Relaxed structures: Cmc21 BaZnF4(010) on Ia-3d Y3Al5O12(110)

4 cells of BaZnF4(010) on 1 of Y3Al5O12(110), with [20-1] along [1-1-1]; the film is strained by +3.9% and +0.5% in the plane and −1.7% along its normal. The learned potential PET-MAD placed the film on the substrate, for up to three pairs of terminations. DFT then relaxed up to 6 Å on each side of the interface, with the rest of the substrate held and the rest of the film rigid, and the same atoms of each slab alone.

The interface (50 Al, 24 Ba, 96 F, 120 O, 30 Y and 24 Zn atoms), relaxed in r2SCAN+rVV10:
344
Lattice="10.3752 0 0 -3.4584 9.7819 0 0 0 56" pbc="T T F"
O 2.892 2.296 6.967
O 6.025 1.923 7.066
Y 6.268 4.743 7.321
Al 4.393 2.214 7.733
O -0.396 4.885 7.676
O 2.365 5.058 7.744
Y 1.126 3.179 7.835
O 9.148 1.067 7.962
Al 7.525 1.707 8.055
O 2.607 8.514 8.074
Y 0.945 6.583 8.16
O 4.731 6.338 8.303
O 7.456 6.003 8.414
Al 4.174 7.964 8.369
O 7.617 3.453 8.504
O 4.798 3.785 8.495
O 1.243 1.221 9.049
O 0.262 8.615 9.039
Al -1.569 4.86 9.098
Al 3.474 4.933 9.174
Al 10.16 0.236 9.253
Al 1.756 9.605 9.293
O 5.304 8.722 9.424
O 6.725 1.007 9.516
O 4.188 1.4 9.522
O 2.338 3.563 9.861
O -0.522 6.25 9.924
O 2.372 6.262 10.029
Al 2.487 1.818 10.085
O -0.543 3.616 10.053
O -2.572 8.49 10.116
Y 6.206 6.728 10.159
Al -0.863 7.964 10.189
Y 6.189 3.144 10.32
O 4.669 4.9 10.733
O 7.504 4.935 10.761
O 9.819 0.797 10.968
O 2.14 9.021 10.983
Al 9.49 2.49 11.328
Y 0.882 4.869 11.271
Y 7.756 0.021 11.403
Al 2.604 7.348 11.378
O 2.281 1.379 11.811
O 7.802 2.295 11.8
O 4.287 7.559 11.782
O -0.493 8.421 11.902
Al 4.314 4.298 12.347
Y -2.606 9.163 12.332
Y 4.281 0.581 12.411
O 5.27 2.787 12.38
Al 7.79 5.514 12.383
O 6.797 6.979 12.41
O 0.138 3.12 12.608
O 1.591 6.662 12.608
O 2.621 3.998 12.752
O -0.892 5.784 12.752
O 6.45 0.593 13.272
O 5.654 9.189 13.272
Al 1.729 2.446 13.44
Al 6.917 2.446 13.44
Al 0 7.336 13.44
Al 5.188 7.336 13.44
O 7.383 4.298 13.608
O 4.721 5.483 13.608
O 0.837 0.893 14.129
O 0.892 8.889 14.129
O 3.321 1.771 14.272
O -1.592 8.011 14.272
O 8.508 2.062 14.44
O 3.596 7.72 14.44
Al 9.511 0.611 14.499
Y -0.865 4.28 14.499
Y 2.594 5.502 14.499
Al 2.594 9.171 14.499
O 1.263 3.517 14.961
O 0.467 6.264 14.961
O 6.025 2.625 15.129
O 6.08 7.157 15.129
Y 2.594 0 15.558
Al 4.323 2.446 15.558
Y 6.052 4.891 15.558
Al -2.594 7.336 15.558
O 3.925 4.11 15.987
O 8.18 5.672 15.987
O 9.209 0.083 16.155
O 2.895 9.699 16.155
Y 7.781 1.834 16.617
Al 0.865 3.057 16.617
Al 0.865 6.725 16.617
Y 4.323 7.948 16.617
O -0.837 3.518 16.676
O 2.567 6.264 16.676
O 4.021 1.276 16.844
O -2.292 8.506 16.844
O 1.166 1.358 16.987
O 0.563 8.424 16.987
O 7.054 3.833 17.508
O 5.05 5.949 17.508
Al 0 0 17.676
Al 5.188 0 17.676
Al -1.729 4.891 17.676
Al 3.458 4.891 17.676
O 1.867 3.833 17.844
O -0.138 5.949 17.844
O 6.354 1.358 18.365
O 5.751 8.424 18.365
O 9.209 1.276 18.508
O 2.895 8.506 18.508
Y 2.594 1.834 18.735
Al 6.052 3.057 18.735
O 4.35 3.518 18.676
O 7.754 6.264 18.676
Al 6.052 6.725 18.735
Y -0.865 7.948 18.735
O 4.021 0.083 19.197
O -2.292 9.699 19.197
O -1.263 4.11 19.365
O 2.992 5.672 19.365
Y 7.781 0 19.794
Al -0.865 2.446 19.794
Y 0.865 4.891 19.794
Al 2.594 7.336 19.794
O 0.837 2.625 20.223
O 0.892 7.157 20.223
O 6.45 3.517 20.391
O 5.654 6.264 20.391
Al 4.323 0.611 20.853
O 3.321 2.062 20.912
Y 4.323 4.28 20.853
Y 7.781 5.502 20.853
O -1.592 7.72 20.912
Al -2.594 9.171 20.853
O 8.508 1.771 21.08
O 3.596 8.011 21.08
O 6.025 0.893 21.223
O 6.08 8.889 21.223
O 2.196 4.298 21.744
O -0.467 5.483 21.744
Al 1.729 2.446 21.912
Al 6.917 2.446 21.912
Al 0 7.336 21.912
Al 5.188 7.336 21.912
O 1.263 0.593 22.08
O 0.467 9.189 22.08
O 7.834 4 22.613
O 4.284 5.787 22.577
O 5.318 3.129 22.702
O 6.775 6.675 22.727
Y 2.589 9.137 22.947
Y 9.514 0.632 22.978
O 0.141 2.819 22.964
Al -0.828 4.297 23.012
Al 2.579 5.505 22.98
O 1.606 6.973 22.987
O 7.383 1.386 23.414
O 4.704 8.429 23.438
O 2.601 2.244 23.6
O -0.911 7.555 23.569
Al 4.293 2.485 23.974
Y 6.074 4.879 23.989
Al -2.584 7.335 24.004
Y -0.889 9.764 23.969
O 4.68 0.803 24.355
O -2.991 8.992 24.501
O 2.335 4.875 24.605
O -0.501 4.844 24.659
Al 7.788 1.892 25.04
Al 4.311 7.916 25.077
O 9.464 1.333 25.191
Y 0.94 3.09 25.226
O 4.68 3.584 25.276
O 4.69 6.237 25.319
O 7.512 6.153 25.269
O 2.633 8.475 25.257
Y 0.999 6.646 25.372
O 7.47 3.554 25.462
Al 5.104 0.142 25.95
O 1.651 0.976 26.126
Al 3.52 4.896 26.107
O 0.177 8.794 26.075
O 6.729 1.046 26.181
Al -1.672 4.918 26.172
Al -3.419 9.752 26.196
O 5.296 8.642 26.358
O 2.545 3.336 26.912
O -0.532 3.632 26.905
O 2.351 6.043 26.929
O -0.666 6.369 26.907
Y 6.182 6.566 27.083
Al -0.961 8.052 27.186
O 4.512 1.244 27.3
Al 2.815 1.663 27.279
Y 6.044 3.236 27.251
O -2.66 8.392 27.252
O 4.729 4.93 27.527
O 7.554 4.981 27.676
Y 7.71 0.08 27.828
O 9.819 0.784 27.815
Al 9.377 2.465 28.053
O 7.679 2.203 28.459
F -0.656 8.326 28.908
F 2.417 1.317 29.04
Ba 2.698 4.792 29.102
F 5.982 7.032 29.308
F -0.024 3.136 29.384
F 3.091 8.993 29.407
Ba -1.113 5.679 29.552
F 5.546 3.965 29.813
Ba -3.055 9.143 29.894
F 1.266 6.716 30.019
F 8.99 0.992 30.426
Ba 6.49 1.799 30.834
Zn 5.783 5.609 30.81
Zn 2.486 7.885 30.961
Zn 2.961 0.783 31.073
F 4.001 6.397 31.062
F 8.188 3.854 31.201
Zn -0.513 2.693 31.255
F 1.128 9.552 31.301
F 1.187 1.575 31.526
F 7.322 6.729 31.527
F 3.897 2.397 31.569
F 0.458 4.389 31.679
F 3.737 9.171 31.937
F -1.372 9.068 32.183
F 5.588 4.545 32.509
F 1.94 6.957 32.633
F 8.949 1.893 32.757
F 6.324 8.941 33.263
F 6.092 1.781 33.386
Zn 4.332 2.918 33.441
Zn 0.937 5.267 33.382
F -0.791 6.489 33.393
Zn -2.467 7.603 33.354
Zn 8.035 0.205 33.484
F 2.717 4.147 33.475
Ba 7.711 3.875 34.236
Ba 4.212 6.285 34.219
Ba 0.809 1.369 34.331
Ba 0.791 8.71 34.258
F 3.463 1.5 34.566
F 0.005 3.945 34.566
F 6.922 6.391 34.566
F 3.463 8.836 34.566
F 8.562 1.361 35.001
F 5.104 3.806 35.001
F 1.645 6.252 35.001
F -1.813 8.697 35.001
F 5.106 0.135 36.395
F 1.648 2.58 36.395
F 8.564 5.026 36.395
F 5.106 7.471 36.395
F 0.003 0.279 36.832
F 6.92 2.724 36.832
F 3.461 5.17 36.832
F 0.003 7.615 36.832
Ba 7.724 0.18 37.183
Ba 4.266 2.625 37.183
Ba 0.808 5.071 37.183
Ba -2.651 7.516 37.183
Zn 0.949 1.593 37.965
Zn 7.866 4.039 37.965
Zn 4.408 6.485 37.965
Zn 0.949 8.93 37.965
F 2.73 0.449 38.164
F -0.728 2.895 38.164
F 6.189 5.34 38.164
F 2.73 7.786 38.164
F 5.521 0.723 38.821
F 2.062 3.168 38.821
F -1.396 5.614 38.821
F 5.521 8.059 38.821
F 0.335 0.722 39.615
F 7.252 3.167 39.615
F 3.793 5.613 39.615
F 0.335 8.058 39.615
F 7.916 0.448 40.273
F 4.458 2.893 40.273
F 0.999 5.339 40.273
F -2.459 7.784 40.273
Zn 6.136 1.594 40.472
Zn 2.677 4.039 40.472
Zn -0.781 6.485 40.472
Zn 6.135 8.93 40.472
Ba 2.537 0.179 41.253
Ba -0.921 2.625 41.253
Ba 5.996 5.07 41.253
Ba 2.537 7.516 41.253
F 5.192 0.277 41.606
F 1.734 2.723 41.606
F -1.725 5.168 41.606
F 5.192 7.614 41.606
F 10.291 0.138 42.041
F 6.833 2.583 42.041
F 3.374 5.029 42.041
F -0.084 7.474 42.041
F 3.377 1.357 43.436
F -0.082 3.803 43.436
F 6.835 6.248 43.436
F 3.377 8.694 43.436
F 8.649 1.501 43.872
F 5.19 3.947 43.872
F 1.732 6.392 43.872
F -1.726 8.838 43.872
Ba 5.995 1.402 44.223
Ba 2.537 3.848 44.223
Ba -0.922 6.293 44.223
Ba 5.995 8.739 44.223
Zn 2.674 0.374 44.996
Zn -0.785 2.819 44.996
Zn 6.132 5.265 44.996
Zn 2.673 7.71 44.996
F 1 1.674 45.221
F 7.917 4.12 45.221
F 4.459 6.565 45.221
F 1 9.011 45.221
F 3.768 1.919 45.897
F 0.31 4.364 45.897
F 7.226 6.809 45.897
F 3.768 9.255 45.897
F 8.908 1.845 46.555
F 5.449 4.291 46.555
F 1.991 6.736 46.555
F -1.468 9.182 46.555
F 6.137 1.603 47.354
F 2.678 4.048 47.354
F -0.78 6.494 47.354
F 6.137 8.939 47.354
Zn 7.792 0.275 47.643
Zn 4.333 2.72 47.643
Zn 0.875 5.166 47.643
Zn -2.584 7.611 47.643
Ba 0.743 1.312 48.1
Ba 7.66 3.758 48.1
Ba 4.201 6.204 48.1
Ba 0.743 8.649 48.1
F 3.341 1.315 48.567
F -0.117 3.761 48.567
F 6.8 6.206 48.567
F 3.341 8.652 48.567
F 8.569 1.375 49.038
F 5.111 3.821 49.038
F 1.653 6.266 49.038
F -1.806 8.712 49.038

The strained slab of Cmc21 BaZnF4(010) alone (24 Ba, 96 F and 24 Zn atoms), relaxed in r2SCAN+rVV10:
144
Lattice="10.3752 0 0 -3.4584 9.7819 0 0 0 33.6" pbc="T T F"
F 3.375 1.347 6.988
F -0.084 3.792 6.988
F 6.833 6.238 6.988
F 3.375 8.683 6.988
F 8.527 1.298 7.465
F 5.069 3.743 7.465
F 1.61 6.188 7.465
F -1.848 8.634 7.465
Ba 5.929 1.291 7.928
Ba 2.47 3.737 7.928
Ba -0.988 6.182 7.928
Ba 5.929 8.628 7.928
Zn 2.603 0.256 8.387
Zn -0.855 2.701 8.387
Zn 6.062 5.147 8.387
Zn 2.603 7.592 8.387
F 0.945 1.579 8.671
F 7.862 4.024 8.671
F 4.403 6.47 8.671
F 0.945 8.915 8.671
F 3.708 1.817 9.47
F 0.249 4.262 9.47
F 7.166 6.708 9.47
F 3.708 9.153 9.47
F 8.944 1.886 10.123
F 5.485 4.332 10.123
F 2.027 6.777 10.123
F -1.432 9.223 10.123
F 6.18 1.644 10.778
F 2.721 4.09 10.778
F -0.737 6.535 10.778
F 6.18 8.981 10.778
Zn 7.856 0.348 11.029
Zn 4.398 2.793 11.029
Zn 0.94 5.239 11.029
Zn -2.519 7.684 11.029
Ba 0.809 1.386 11.766
Ba 7.726 3.832 11.766
Ba 4.268 6.277 11.766
Ba 0.809 8.723 11.766
F 3.462 1.473 12.15
F 0.003 3.918 12.15
F 6.92 6.364 12.15
F 3.461 8.809 12.15
F 8.561 1.334 12.585
F 5.102 3.779 12.585
F 1.644 6.225 12.585
F -1.815 8.67 12.585
F 5.104 0.108 13.98
F 1.646 2.553 13.98
F 8.563 4.999 13.98
F 5.104 7.444 13.98
F 0.001 0.252 14.417
F 6.918 2.697 14.417
F 3.46 5.143 14.417
F 0.001 7.588 14.417
Ba 7.723 0.153 14.768
Ba 4.264 2.598 14.768
Ba 0.806 5.043 14.768
Ba 7.723 7.489 14.768
Zn 0.948 1.567 15.549
Zn 7.865 4.012 15.549
Zn 4.406 6.457 15.549
Zn 0.948 8.903 15.549
F 2.729 0.422 15.748
F -0.73 2.868 15.748
F 6.187 5.313 15.748
F 2.729 7.759 15.748
F 5.519 0.696 16.405
F 2.06 3.142 16.405
F -1.398 5.587 16.405
F 5.519 8.032 16.405
F 0.333 0.695 17.2
F 7.25 3.14 17.2
F 3.792 5.586 17.2
F 0.333 8.031 17.2
F 7.915 0.421 17.857
F 4.456 2.866 17.857
F 0.998 5.312 17.857
F -2.461 7.757 17.857
Zn 6.134 1.567 18.057
Zn 2.675 4.012 18.057
Zn -0.783 6.458 18.057
Zn 6.134 8.903 18.057
Ba 2.536 0.152 18.838
Ba 9.453 2.598 18.838
Ba 5.994 5.043 18.838
Ba 2.536 7.489 18.838
F 5.191 0.25 19.191
F 1.732 2.696 19.191
F -1.726 5.141 19.191
F 5.191 7.587 19.191
F 10.29 0.111 19.626
F 6.831 2.556 19.626
F 3.373 5.002 19.626
F -0.086 7.447 19.626
F 3.375 1.331 21.021
F -0.083 3.776 21.021
F 6.834 6.222 21.021
F 3.375 8.667 21.021
F 8.647 1.474 21.457
F 5.189 3.92 21.457
F 1.73 6.365 21.457
F -1.728 8.811 21.457
Ba 5.994 1.375 21.808
Ba 2.535 3.821 21.808
Ba -0.923 6.266 21.808
Ba 5.994 8.712 21.808
Zn 2.672 0.347 22.581
Zn -0.787 2.792 22.581
Zn 6.13 5.238 22.581
Zn 2.672 7.683 22.581
F 0.999 1.647 22.805
F 7.916 4.093 22.805
F 4.457 6.538 22.805
F 0.999 8.983 22.805
F 3.767 1.892 23.481
F 0.308 4.337 23.481
F 7.225 6.782 23.481
F 3.766 9.228 23.481
F 8.906 1.818 24.139
F 5.448 4.264 24.139
F 1.989 6.709 24.139
F -1.469 9.155 24.139
F 6.135 1.576 24.939
F 2.677 4.021 24.939
F -0.782 6.466 24.939
F 6.135 8.912 24.939
Zn 7.79 0.248 25.228
Zn 4.332 2.693 25.228
Zn 0.873 5.139 25.228
Zn -2.585 7.584 25.228
Ba 0.741 1.286 25.685
Ba 7.658 3.731 25.685
Ba 4.2 6.176 25.685
Ba 0.741 8.622 25.685
F 3.339 1.289 26.152
F -0.119 3.734 26.152
F 6.798 6.179 26.152
F 3.339 8.625 26.152
F 8.568 1.348 26.622
F 5.109 3.794 26.622
F 1.651 6.239 26.622
F -1.808 8.685 26.622
